Relaxed structures from a DFT study of SiH3SiHSiH3 adsorbed on Si-terminated PtSi(011) (axes b < a < c)

They can include metastable forms and reference structures, such as a clean host or a free molecule. Learned potentials proposed many of the starting structures, and made any amorphous part.

A slab (H7Pt48Si51), relaxed in rev-vdW-DF2 with the first 48 atoms held:
106
Lattice="13.2958 0 0 -5.9615 11.8844 0 0 0 25" pbc="T T F"
Si 6.135 1.099 6
Si 12.101 1.52 6
Si 1.321 4.07 6
Si 7.286 4.491 6
Si -3.494 7.041 6
Si 2.472 7.462 6
Si 4.988 10.012 6
Si -2.342 10.433 6
Pt 3.877 0.831 6.859
Pt 8.06 2.352 6.859
Pt -0.938 3.802 6.859
Pt 3.245 5.323 6.859
Pt 7.544 6.773 6.859
Pt -1.569 8.294 6.859
Pt 2.729 9.744 6.859
Pt 6.912 11.265 6.859
Pt 10.164 0.376 7.21
Pt 1.167 1.826 7.21
Pt 5.35 3.347 7.21
Pt 9.648 4.797 7.21
Pt 0.535 6.318 7.21
Pt 4.834 7.768 7.21
Pt -4.279 9.289 7.21
Pt 0.019 10.739 7.21
Si 7.906 0.108 8.069
Si 10.422 2.658 8.069
Si 3.091 3.079 8.069
Si 5.607 5.629 8.069
Si -1.723 6.051 8.069
Si 0.793 8.601 8.069
Si 6.758 9.022 8.069
Si -4.021 11.572 8.069
Si 4.608 0.151 9.099
Si 7.124 2.701 9.099
Si -0.206 3.122 9.099
Si 2.31 5.672 9.099
Si 8.275 6.093 9.099
Si -2.505 8.643 9.099
Si 3.461 9.065 9.099
Si 5.977 11.615 9.099
Pt 0.567 0.984 9.958
Pt 4.866 2.433 9.958
Pt 9.049 3.955 9.958
Pt 0.051 5.405 9.958
Pt 4.234 6.926 9.958
Pt 8.533 8.376 9.958
Pt -0.58 9.897 9.958
Pt 3.719 11.347 9.958
Pt 6.95 0.475 10.266
Pt 11.173 1.972 10.268
Pt 2.136 3.443 10.263
Pt 6.369 4.933 10.264
Pt -2.678 6.416 10.265
Pt 1.543 7.914 10.261
Pt 5.805 9.389 10.267
Pt -3.268 10.884 10.265
Si 2.843 1.301 11.123
Si 8.939 1.643 11.12
Si -1.976 4.274 11.12
Si 4.132 4.606 11.099
Si 6.523 7.243 11.107
Si -0.687 7.583 11.12
Si 1.694 10.217 11.121
Si 7.796 10.557 11.123
Si -0.447 1.23 12.292
Si 5.517 1.654 12.294
Si 8.023 4.21 12.284
Si 0.698 4.622 12.282
Si 3.219 7.176 12.289
Si 9.199 7.602 12.287
Si -1.585 10.146 12.291
Si 4.378 10.566 12.286
Pt 10.52 0.995 13.048
Pt 1.53 2.436 13.037
Pt 10.007 5.407 13.043
Pt 5.206 8.369 13.034
Pt 0.394 11.353 13.049
Pt 5.699 3.96 13.085
Pt 0.903 6.927 13.055
Pt -3.908 9.908 13.052
Pt 3.566 0.432 13.207
Pt 7.82 1.925 13.196
Pt -1.254 3.406 13.203
Pt 3.011 4.871 13.17
Pt 7.248 6.388 13.204
Pt -1.798 7.846 13.198
Pt 2.424 9.349 13.204
Pt 6.677 10.819 13.197
Si 4.96 6.126 14.116
Si 7.481 8.668 14.147
Si 1.284 0.179 14.173
Si 3.802 2.721 14.152
Si 9.762 3.156 14.173
Si -1.014 5.694 14.165
Si 0.14 9.089 14.166
Si 2.659 11.653 14.157
Si 4.63 6.269 16.435
H 2.754 8.84 16.526
H 5.121 9.407 16.646
H 7 4.173 16.765
H 3.536 5.316 16.818
H 7.753 6.48 16.946
Si 4.073 8.449 17.108
Si 6.675 5.519 17.326
H 3.987 8.498 18.6
H 6.597 5.432 18.817

A slab (H7Pt48Si51), relaxed in rev-vdW-DF2 with the first 48 atoms held:
106
Lattice="13.2958 0 0 -5.9615 11.8844 0 0 0 25" pbc="T T F"
Si 6.135 1.099 6
Si 12.101 1.52 6
Si 1.321 4.07 6
Si 7.286 4.491 6
Si -3.494 7.041 6
Si 2.472 7.462 6
Si 4.988 10.012 6
Si -2.342 10.433 6
Pt 3.877 0.831 6.859
Pt 8.06 2.352 6.859
Pt -0.938 3.802 6.859
Pt 3.245 5.323 6.859
Pt 7.544 6.773 6.859
Pt -1.569 8.294 6.859
Pt 2.729 9.744 6.859
Pt 6.912 11.265 6.859
Pt 10.164 0.376 7.21
Pt 1.167 1.826 7.21
Pt 5.35 3.347 7.21
Pt 9.648 4.797 7.21
Pt 0.535 6.318 7.21
Pt 4.834 7.768 7.21
Pt -4.279 9.289 7.21
Pt 0.019 10.739 7.21
Si 7.906 0.108 8.069
Si 10.422 2.658 8.069
Si 3.091 3.079 8.069
Si 5.607 5.629 8.069
Si -1.723 6.051 8.069
Si 0.793 8.601 8.069
Si 6.758 9.022 8.069
Si -4.021 11.572 8.069
Si 4.608 0.151 9.099
Si 7.124 2.701 9.099
Si -0.206 3.122 9.099
Si 2.31 5.672 9.099
Si 8.275 6.093 9.099
Si -2.505 8.643 9.099
Si 3.461 9.065 9.099
Si 5.977 11.615 9.099
Pt 0.567 0.984 9.958
Pt 4.866 2.433 9.958
Pt 9.049 3.955 9.958
Pt 0.051 5.405 9.958
Pt 4.234 6.926 9.958
Pt 8.533 8.376 9.958
Pt -0.58 9.897 9.958
Pt 3.719 11.347 9.958
Pt 6.95 0.473 10.264
Pt 11.172 1.972 10.259
Pt 2.138 3.447 10.267
Pt 6.36 4.941 10.264
Pt -2.678 6.417 10.265
Pt 1.544 7.914 10.268
Pt 5.804 9.386 10.264
Pt -3.259 10.875 10.264
Si 2.855 1.301 11.11
Si 8.94 1.642 11.119
Si -1.973 4.274 11.122
Si 4.129 4.614 11.124
Si 6.512 7.242 11.121
Si -0.69 7.585 11.122
Si 1.692 10.216 11.12
Si 7.799 10.55 11.097
Si -0.447 1.233 12.289
Si 5.532 1.659 12.288
Si 8.045 4.202 12.291
Si 0.711 4.623 12.285
Si 3.218 7.169 12.292
Si 9.185 7.595 12.294
Si -1.605 10.151 12.285
Si 4.364 10.562 12.282
Pt 10.532 0.983 13.044
Pt 1.538 2.427 13.034
Pt 10.022 5.411 13.047
Pt 0.89 6.935 13.049
Pt 5.194 8.376 13.033
Pt 0.379 11.349 13.041
Pt 5.721 3.964 13.053
Pt -3.929 9.902 13.084
Pt 3.582 0.445 13.206
Pt 7.833 1.903 13.199
Pt -1.243 3.406 13.206
Pt 3.01 4.874 13.2
Pt 7.233 6.373 13.207
Pt -1.808 7.866 13.2
Pt 2.413 9.345 13.203
Pt 6.68 10.811 13.17
Si 1.295 0.188 14.116
Si 7.465 8.661 14.14
Si 3.813 2.722 14.153
Si 9.771 3.145 14.168
Si -1.009 5.705 14.159
Si 4.951 6.119 14.173
Si 0.134 9.099 14.172
Si 2.652 11.634 14.165
Si 0.955 0.352 16.431
H 11.221 1.37 16.538
H 5.443 10.824 16.497
H -2.308 10.592 16.848
H 1.534 1.663 16.876
H -4.283 9.169 16.866
Si 11.99 0.196 17.052
Si -3.721 10.477 17.321
H 11.894 0.162 18.545
H -3.752 10.522 18.815

A slab (H7Pt48Si51), relaxed in rev-vdW-DF2 with the first 48 atoms held:
106
Lattice="13.2958 0 0 -5.9615 11.8844 0 0 0 25" pbc="T T F"
Si 6.135 1.099 6
Si 12.101 1.52 6
Si 1.321 4.07 6
Si 7.286 4.491 6
Si -3.494 7.041 6
Si 2.472 7.462 6
Si 4.988 10.012 6
Si -2.342 10.433 6
Pt 3.877 0.831 6.859
Pt 8.06 2.352 6.859
Pt -0.938 3.802 6.859
Pt 3.245 5.323 6.859
Pt 7.544 6.773 6.859
Pt -1.569 8.294 6.859
Pt 2.729 9.744 6.859
Pt 6.912 11.265 6.859
Pt 10.164 0.376 7.21
Pt 1.167 1.826 7.21
Pt 5.35 3.347 7.21
Pt 9.648 4.797 7.21
Pt 0.535 6.318 7.21
Pt 4.834 7.768 7.21
Pt -4.279 9.289 7.21
Pt 0.019 10.739 7.21
Si 7.906 0.108 8.069
Si 10.422 2.658 8.069
Si 3.091 3.079 8.069
Si 5.607 5.629 8.069
Si -1.723 6.051 8.069
Si 0.793 8.601 8.069
Si 6.758 9.022 8.069
Si -4.021 11.572 8.069
Si 4.608 0.151 9.099
Si 7.124 2.701 9.099
Si -0.206 3.122 9.099
Si 2.31 5.672 9.099
Si 8.275 6.093 9.099
Si -2.505 8.643 9.099
Si 3.461 9.065 9.099
Si 5.977 11.615 9.099
Pt 0.567 0.984 9.958
Pt 4.866 2.433 9.958
Pt 9.049 3.955 9.958
Pt 0.051 5.405 9.958
Pt 4.234 6.926 9.958
Pt 8.533 8.376 9.958
Pt -0.58 9.897 9.958
Pt 3.719 11.347 9.958
Pt 6.95 0.475 10.265
Pt 11.173 1.972 10.268
Pt 2.137 3.444 10.264
Pt 6.37 4.933 10.264
Pt -2.678 6.416 10.264
Pt 1.543 7.914 10.259
Pt 5.805 9.389 10.267
Pt -3.269 10.883 10.264
Si 2.844 1.3 11.121
Si 8.938 1.642 11.122
Si -1.975 4.274 11.12
Si 4.132 4.608 11.097
Si 6.522 7.243 11.109
Si -0.688 7.584 11.119
Si 1.694 10.217 11.122
Si 7.796 10.556 11.124
Si -0.449 1.226 12.292
Si 5.518 1.653 12.294
Si 8.023 4.208 12.285
Si 0.697 4.62 12.282
Si 3.22 7.175 12.289
Si 9.199 7.601 12.288
Si -1.584 10.145 12.291
Si 4.378 10.565 12.285
Pt 10.519 0.992 13.049
Pt 1.527 2.434 13.032
Pt 10.008 5.406 13.041
Pt 0.903 6.924 13.045
Pt 5.205 8.369 13.034
Pt 0.394 11.353 13.047
Pt 5.7 3.96 13.084
Pt -3.908 9.907 13.053
Pt 3.566 0.431 13.207
Pt 7.821 1.923 13.2
Pt -1.255 3.403 13.202
Pt 3.012 4.868 13.169
Pt 7.249 6.387 13.206
Pt -1.795 7.845 13.199
Pt 2.424 9.348 13.206
Pt 6.677 10.816 13.2
Si 3.798 2.72 14.141
Si 4.962 6.13 14.116
Si 1.284 0.177 14.173
Si 9.762 3.156 14.172
Si -1.015 5.692 14.166
Si 7.48 8.665 14.153
Si 0.142 9.087 14.167
Si 2.658 11.647 14.159
Si 4.628 6.294 16.431
H 1.8 4.847 16.519
H 1.585 7.274 16.531
H 7.343 4.678 16.835
H 5.383 3.234 16.86
H 5.196 7.612 16.872
Si 2.37 6.118 17.058
Si 5.934 4.547 17.316
H 2.278 6.1 18.551
H 5.91 4.588 18.81

A slab (H7Pt48Si51), relaxed in rev-vdW-DF2 with the first 48 atoms held:
106
Lattice="13.2958 0 0 -5.9615 11.8844 0 0 0 25" pbc="T T F"
Si 6.135 1.099 6
Si 12.101 1.52 6
Si 1.321 4.07 6
Si 7.286 4.491 6
Si -3.494 7.041 6
Si 2.472 7.462 6
Si 4.988 10.012 6
Si -2.342 10.433 6
Pt 3.877 0.831 6.859
Pt 8.06 2.352 6.859
Pt -0.938 3.802 6.859
Pt 3.245 5.323 6.859
Pt 7.544 6.773 6.859
Pt -1.569 8.294 6.859
Pt 2.729 9.744 6.859
Pt 6.912 11.265 6.859
Pt 10.164 0.376 7.21
Pt 1.167 1.826 7.21
Pt 5.35 3.347 7.21
Pt 9.648 4.797 7.21
Pt 0.535 6.318 7.21
Pt 4.834 7.768 7.21
Pt -4.279 9.289 7.21
Pt 0.019 10.739 7.21
Si 7.906 0.108 8.069
Si 10.422 2.658 8.069
Si 3.091 3.079 8.069
Si 5.607 5.629 8.069
Si -1.723 6.051 8.069
Si 0.793 8.601 8.069
Si 6.758 9.022 8.069
Si -4.021 11.572 8.069
Si 4.608 0.151 9.099
Si 7.124 2.701 9.099
Si -0.206 3.122 9.099
Si 2.31 5.672 9.099
Si 8.275 6.093 9.099
Si -2.505 8.643 9.099
Si 3.461 9.065 9.099
Si 5.977 11.615 9.099
Pt 0.567 0.984 9.958
Pt 4.866 2.433 9.958
Pt 9.049 3.955 9.958
Pt 0.051 5.405 9.958
Pt 4.234 6.926 9.958
Pt 8.533 8.376 9.958
Pt -0.58 9.897 9.958
Pt 3.719 11.347 9.958
Pt 6.955 0.471 10.269
Pt 11.175 1.968 10.264
Pt 2.139 3.444 10.266
Pt 6.361 4.939 10.264
Pt -2.673 6.415 10.258
Pt 1.55 7.911 10.264
Pt 5.795 9.391 10.267
Pt -3.267 10.885 10.268
Si 2.85 1.303 11.121
Si 8.946 1.637 11.12
Si -1.967 4.271 11.117
Si 4.128 4.611 11.122
Si 6.504 7.245 11.1
Si -0.682 7.581 11.121
Si 1.701 10.211 11.121
Si 7.789 10.563 11.112
Si -0.43 1.233 12.283
Si 5.539 1.635 12.291
Si 8.054 4.182 12.281
Si 0.723 4.62 12.29
Si 3.251 7.16 12.295
Si 9.208 7.584 12.291
Si -1.572 10.134 12.285
Si 4.409 10.542 12.286
Pt 10.546 0.97 13.041
Pt 5.729 3.943 13.035
Pt 10.024 5.398 13.038
Pt 0.92 6.928 13.045
Pt -3.905 9.891 13.037
Pt 0.412 11.333 13.05
Pt 1.551 2.435 13.051
Pt 5.227 8.355 13.098
Pt 3.584 0.42 13.196
Pt 7.844 1.892 13.203
Pt -1.238 3.4 13.198
Pt 3.028 4.866 13.207
Pt 7.241 6.362 13.169
Pt -1.785 7.841 13.205
Pt 2.456 9.339 13.198
Pt 6.703 10.827 13.215
Si 1.297 0.178 14.122
Si 7.497 8.669 14.132
Si 3.824 2.713 14.176
Si 9.783 3.133 14.16
Si -0.994 5.688 14.166
Si 4.966 6.102 14.156
Si 0.165 9.082 14.158
Si 2.684 11.627 14.17
H 7.908 5.107 16.366
Si 7.948 8.333 16.416
H 10.161 6.036 16.476
H -2.472 9.685 16.592
H -4.256 11.311 16.9
Si 8.754 6.187 16.955
H 6.629 8.51 17.114
Si -3.808 9.917 17.218
H 8.737 6.064 18.446
H -3.692 9.773 18.702

A slab (H7Pt48Si51), relaxed in rev-vdW-DF2 with the first 48 atoms held:
106
Lattice="13.2958 0 0 -5.9615 11.8844 0 0 0 25" pbc="T T F"
Si 6.135 1.099 6
Si 12.101 1.52 6
Si 1.321 4.07 6
Si 7.286 4.491 6
Si -3.494 7.041 6
Si 2.472 7.462 6
Si 4.988 10.012 6
Si -2.342 10.433 6
Pt 3.877 0.831 6.859
Pt 8.06 2.352 6.859
Pt -0.938 3.802 6.859
Pt 3.245 5.323 6.859
Pt 7.544 6.773 6.859
Pt -1.569 8.294 6.859
Pt 2.729 9.744 6.859
Pt 6.912 11.265 6.859
Pt 10.164 0.376 7.21
Pt 1.167 1.826 7.21
Pt 5.35 3.347 7.21
Pt 9.648 4.797 7.21
Pt 0.535 6.318 7.21
Pt 4.834 7.768 7.21
Pt -4.279 9.289 7.21
Pt 0.019 10.739 7.21
Si 7.906 0.108 8.069
Si 10.422 2.658 8.069
Si 3.091 3.079 8.069
Si 5.607 5.629 8.069
Si -1.723 6.051 8.069
Si 0.793 8.601 8.069
Si 6.758 9.022 8.069
Si -4.021 11.572 8.069
Si 4.608 0.151 9.099
Si 7.124 2.701 9.099
Si -0.206 3.122 9.099
Si 2.31 5.672 9.099
Si 8.275 6.093 9.099
Si -2.505 8.643 9.099
Si 3.461 9.065 9.099
Si 5.977 11.615 9.099
Pt 0.567 0.984 9.958
Pt 4.866 2.433 9.958
Pt 9.049 3.955 9.958
Pt 0.051 5.405 9.958
Pt 4.234 6.926 9.958
Pt 8.533 8.376 9.958
Pt -0.58 9.897 9.958
Pt 3.719 11.347 9.958
Pt 6.955 0.472 10.268
Pt 11.175 1.968 10.265
Pt 2.139 3.444 10.266
Pt 6.361 4.94 10.265
Pt -2.674 6.414 10.258
Pt 1.549 7.911 10.265
Pt 5.795 9.391 10.264
Pt -3.266 10.884 10.271
Si 2.849 1.303 11.122
Si 8.946 1.637 11.12
Si -1.969 4.272 11.119
Si 4.129 4.611 11.123
Si 6.505 7.245 11.1
Si -0.683 7.581 11.12
Si 1.701 10.212 11.12
Si 7.79 10.562 11.11
Si -0.428 1.234 12.284
Si 5.54 1.636 12.291
Si 8.058 4.182 12.282
Si 0.724 4.618 12.289
Si 3.247 7.158 12.294
Si 9.209 7.582 12.291
Si -1.575 10.136 12.286
Si 4.406 10.545 12.284
Pt 10.545 0.971 13.043
Pt 5.731 3.942 13.037
Pt 10.026 5.398 13.047
Pt 0.918 6.928 13.047
Pt -3.91 9.889 13.047
Pt 0.413 11.334 13.047
Pt 1.552 2.435 13.052
Pt 5.225 8.356 13.087
Pt 3.584 0.419 13.197
Pt 7.846 1.892 13.203
Pt -1.238 3.398 13.198
Pt 3.028 4.866 13.207
Pt 7.243 6.36 13.17
Pt -1.785 7.843 13.202
Pt 2.455 9.338 13.196
Pt 6.698 10.829 13.207
Si 1.299 0.176 14.127
Si 7.488 8.667 14.125
Si 3.824 2.713 14.176
Si 9.783 3.134 14.166
Si -0.991 5.685 14.162
Si 4.97 6.103 14.151
Si 0.167 9.085 14.156
Si 2.684 11.626 14.172
Si 7.767 8.362 16.433
H 9.861 5.935 16.517
H -2.362 8.125 16.551
H 6.613 7.499 16.859
Si -3.516 7.324 17.06
H 6.307 11.144 17.059
H -4.562 11.314 17.112
Si 7.564 10.458 17.483
H -3.451 7.273 18.554
H 7.555 10.272 18.966
